Relaxed structures: amorphous Ti75Te25 oxide

A learned potential made each cell by melting and quenching, and DFT then relaxed it at 0 K.

A cell of the glass, with its volume free (O68Te9Ti25), relaxed in r2SCAN+rVV10:
102
Lattice="10.9436 0 0 0 10.9436 0 0 0 10.9436" pbc="T T T"
O 6.09 0.037 0.021
Ti 5.625 7.328 0.126
O 8.86 0.516 0.239
O 1.621 8.473 0.24
Ti 2.158 6.797 0.435
Ti 1.696 10.352 0.392
O 9.594 2.873 0.469
O 1.2 3.842 0.512
O 9.101 8.623 0.51
O 5.894 5.32 0.606
O 3.405 10.646 0.63
Ti 10.381 4.647 0.731
Ti 7.633 10.191 0.715
O 1.044 1.12 0.83
O 5.881 2.665 0.845
O 3.939 7.027 1.002
Ti 4.724 0.932 1.12
O 6.518 8.456 1.19
O 3.426 2.275 1.333
Ti 8.854 1.683 1.77
O 9.213 5.974 1.76
Te 10.181 7.71 1.836
Te 1.659 2.573 1.85
O 1.871 6.03 2.091
O 0.573 9.822 2.167
O 7.652 0.195 2.313
O 7.923 3.166 2.429
O 4.351 4.669 2.424
Ti 6.008 3.941 2.468
O 10.401 3.969 2.584
O 5.11 0.415 2.737
O 10.17 1.205 2.936
Ti 3.494 6.194 2.941
O 9.288 8.53 3.251
O 7.007 5.353 3.42
Ti 8.945 4.569 3.455
Te 6.879 7.431 3.46
O 5.003 7.363 3.555
Te 10.749 10.514 3.73
Ti 6.501 0.234 4.014
O 5.804 3.022 3.999
O 2.439 7.683 3.973
O 1.37 0.423 4.359
O 6.711 9.404 4.411
O 9.8 5.915 4.487
O 3.491 5.327 4.639
O 8.08 0.86 4.841
O 2.379 2.696 4.809
Te 3.545 8.744 5.022
O 8.318 3.635 5.064
O 5.372 0.503 5.429
O 7.155 7.2 5.378
Ti 6.449 3.75 5.611
O 1.023 4.883 5.713
Te 0.174 6.589 5.678
Ti 3.009 4.157 5.793
Ti 1.523 1.567 5.857
O 10.668 2.327 5.933
Ti 8.682 1.957 6.134
O 2.062 9.304 6.084
O 4.047 7.441 6.318
O 4.564 3.174 6.352
Te 7.61 8.772 6.36
O 6.848 2.319 6.714
O 6.35 5.21 6.697
O 3.058 0.754 6.885
Ti 4.977 1.447 6.873
Ti 10.919 3.861 7.118
O 0.499 0.046 7.163
O 10.196 5.838 7.192
O 1.795 3.016 7.33
O 6.117 9.433 7.266
O 3.238 5.144 7.449
O 8.876 0.673 7.482
O 9.134 3.495 7.621
O 1.458 7.082 7.564
Ti 2.25 10.24 7.715
O 7.767 7.459 7.824
Ti 3.386 7.108 7.999
Ti 6.617 5.881 8.342
O 3.254 8.907 8.401
O 5.17 0.726 8.544
Te 10.308 0.157 8.705
Ti 2.494 4.201 8.786
O 0.599 4.498 8.773
Ti 0.345 6.409 8.895
O 5.008 6.43 8.916
O 10.185 7.877 8.973
O 10.59 1.997 9.115
Ti 5.908 10.081 9.137
O 6.722 4.182 9.186
Te 8.808 2.975 9.518
O 7.728 9.679 9.528
O 1.396 10.635 9.468
O 2.403 6.086 9.608
Ti 8.508 8.011 9.631
O 3.832 3.56 9.774
O 9.342 4.739 9.976
O 5.142 8.73 9.967
O 7.326 6.754 10.112
Ti 5.484 3.942 10.52
O 0.232 6.218 10.866

A cell of the glass, with its volume free (O66Te8Ti25), relaxed in r2SCAN+rVV10:
99
Lattice="10.7254 0 0 0 10.7254 0 0 0 10.7254" pbc="T T T"
O 9.458 4.089 0.007
Ti 9.613 5.949 0.018
O 5.487 9.122 0.007
O 9.185 10.599 0.338
Ti 2.172 10.705 0.936
O 8.16 6.578 0.959
O 4.505 6.286 1.065
Ti 6.442 5.937 1.242
Ti 4.373 8.016 1.17
O 2.616 8.83 1.231
O 1.781 1.798 1.339
O 0.234 5.92 1.29
O 5.774 0.73 1.548
Te 5.906 2.705 1.713
Te 10.038 0.924 1.755
O 0.552 10.266 1.894
O 6.17 7.717 2.062
Te 7.659 8.93 2.11
O 6.682 4.66 2.508
O 3.269 0.31 2.722
O 7.478 2.351 2.755
O 4.458 2.907 2.925
Ti 0.68 5.403 2.938
O 2.304 6.568 2.92
Ti 2.399 2.258 3.023
O 8.921 0.079 3.054
O 1.8 3.934 3.15
O 9.772 4.305 3.231
O 4.095 8.61 3.175
O 8.739 8.033 3.286
Te 2.146 8.342 3.393
O 6.66 9.847 3.5
Ti 4.774 10.506 3.593
O 0.601 1.536 3.715
Ti 8.098 4.032 3.765
Ti 7.632 0.833 4.249
O 0.036 6.562 4.243
O 5.778 1.215 4.331
O 7.982 5.695 4.661
O 5.64 6.98 4.708
O 3.078 1.97 4.835
O 8.871 2.431 4.785
Ti 9.167 7.112 4.852
Ti 4.688 2.661 5.122
O 6.533 3.658 5.082
Te 0.003 2.476 5.275
O 4.237 4.516 5.312
O 2.646 8.007 5.315
O 4.455 10.015 5.371
Ti 6.001 5.423 5.597
O 0.074 8.963 5.665
O 8.098 0.219 5.834
Ti 4.703 8.071 5.8
O 8.278 8.471 5.945
O 1.478 5.454 6.238
O 10.578 1.03 6.47
Ti 9.436 9.842 6.588
Ti 3.161 5.152 6.725
O 2.087 10.582 6.667
O 5.004 1.627 6.753
O 9.541 6.718 6.766
Ti 1.614 8.827 6.76
O 4.459 6.451 6.863
O 7.039 5.893 7.024
O 6.076 8.449 7.041
Ti 3.937 0.073 7.121
O 2.996 3.367 7.249
O 10.177 3.942 7.318
Ti 0.081 5.645 7.429
O 3.613 8.86 7.463
Ti 7.818 7.577 7.645
Te 6.763 2.277 7.925
O 5.718 3.867 7.933
O 0.165 9.778 7.987
O 1.445 7.36 8.08
Ti 0.935 0.825 8.368
O 2.886 1.18 8.397
O 8.615 9.179 8.363
O 5.187 10.37 8.562
O 8.04 3.537 8.723
O 2.977 5.239 8.843
Ti 5.077 8.451 8.753
O 9.972 1.525 8.938
Ti 6.949 5.202 8.862
O 8.579 6.128 9.006
Te 3.108 3.02 9.081
Ti 9.997 3.359 9.136
O 6.4 7.197 9.098
O 1.245 2.762 9.241
O 0.333 5.387 9.279
O 6.164 1.766 9.657
Ti 10.012 9.53 9.748
Te 2.044 6.65 9.769
O 3.657 7.751 9.797
O 1.071 10.58 10.016
O 10.285 7.924 10.3
Ti 5.336 0.233 10.437
O 6.279 4.858 10.509
O 3.656 0.589 10.678

A cell of the glass, with its volume free (O68Te9Ti25), relaxed in r2SCAN+rVV10:
102
Lattice="11.0061 0 0 0 11.0061 0 0 0 11.0061" pbc="T T T"
O 4.863 4.11 0.294
Ti 6.174 5.716 0.388
Ti 10.853 10.93 0.475
Ti 0.796 3.554 0.687
O 1.597 5.127 0.813
O 9.448 6.908 0.92
O 2.565 2.839 1.102
O 9.217 1.069 1.242
O 7.504 4.451 1.159
O 1.386 7.806 1.235
Te 7.387 1.543 1.304
O 4.119 0.875 1.44
Ti 9.114 5.117 1.356
O 4.712 8.912 1.507
O 0.532 1.483 1.675
Ti 10.629 8.05 1.725
O 6.615 10.841 1.671
O 3.899 6.037 1.762
O 6.323 6.856 1.779
O 10.366 3.71 1.936
Ti 3.665 4.119 1.975
O 10.537 9.926 2.112
Ti 2.435 1.17 2.188
Ti 1.926 6.402 2.273
Ti 4.836 10.492 2.4
Ti 4.836 7.48 2.736
O 2.666 10.402 2.813
Ti 10.073 2.082 2.891
O 4.876 3.426 3.03
O 0.208 6.498 2.954
O 8.159 2.107 3.155
O 2.308 4.62 3.25
O 8.854 5.368 3.273
O 9.405 8.087 3.409
O 2.891 7.492 3.497
O 2.666 1.976 3.766
O 8.107 10.628 3.891
O 5.35 0.627 3.971
O 4.751 9.221 3.964
Ti 9.721 9.967 3.963
O 10.525 0.743 4.092
Ti 2.414 9.178 4.132
Te 9.782 6.508 4.43
O 5.375 6.654 4.367
O 0.001 3.09 4.5
O 0.694 9.197 4.526
Ti 4.622 2.388 4.685
Ti 7.39 1.126 4.907
Ti 1.974 3.799 4.904
Te 6.638 5.374 4.861
O 6.312 2.621 5.26
O 7.961 6.728 5.29
O 3.698 3.728 5.479
Ti 4.867 10.39 5.473
O 2.957 9.992 5.708
Ti 10.693 1.809 5.797
O 1.476 5.245 5.824
O 9.568 9.52 5.78
O 8.854 1.647 5.878
O 6.624 10.948 6.103
O 4.069 1.07 6.169
O 0.578 0.215 6.351
O 1.601 2.428 6.529
O 0.557 7.585 6.599
Ti 0.125 9.351 6.627
O 6.201 5.258 6.663
O 5.252 8.926 6.667
Ti 2.389 0.538 6.855
Te 7.117 8.854 6.89
Ti 1.321 6.187 7.412
O 10.383 2.276 7.808
O 1.965 9.982 8.017
O 8.836 5.036 8.053
O 2.977 6.603 8.076
O 7.119 7.365 8.067
O 0.637 4.548 8.159
O 10.146 9.215 8.233
Ti 7.097 5.542 8.328
Ti 1.669 2.931 8.454
O 7.155 9.921 8.517
O 2.585 1.263 8.621
Te 8.962 1.175 8.651
O 6.077 3.936 8.902
O 3.206 3.863 9.029
Ti 9.989 4.025 9.061
O 0.528 6.982 9.192
Te 9.919 7.839 9.516
Ti 2.736 10.397 9.588
O 4.662 10.866 9.586
O 8.683 2.725 9.66
O 10.191 0.432 9.847
Te 4.751 3.003 9.75
O 0.688 2.8 10.001
Te 3.126 6.812 9.978
O 3.228 8.68 9.998
O 4.977 6.585 10.055
O 7.408 5.973 10.158
Te 6.206 10.005 10.191
O 7.223 0.629 10.328
O 10.13 4.704 10.701
O 10.446 9.026 10.916
O 1.62 10.854 10.997
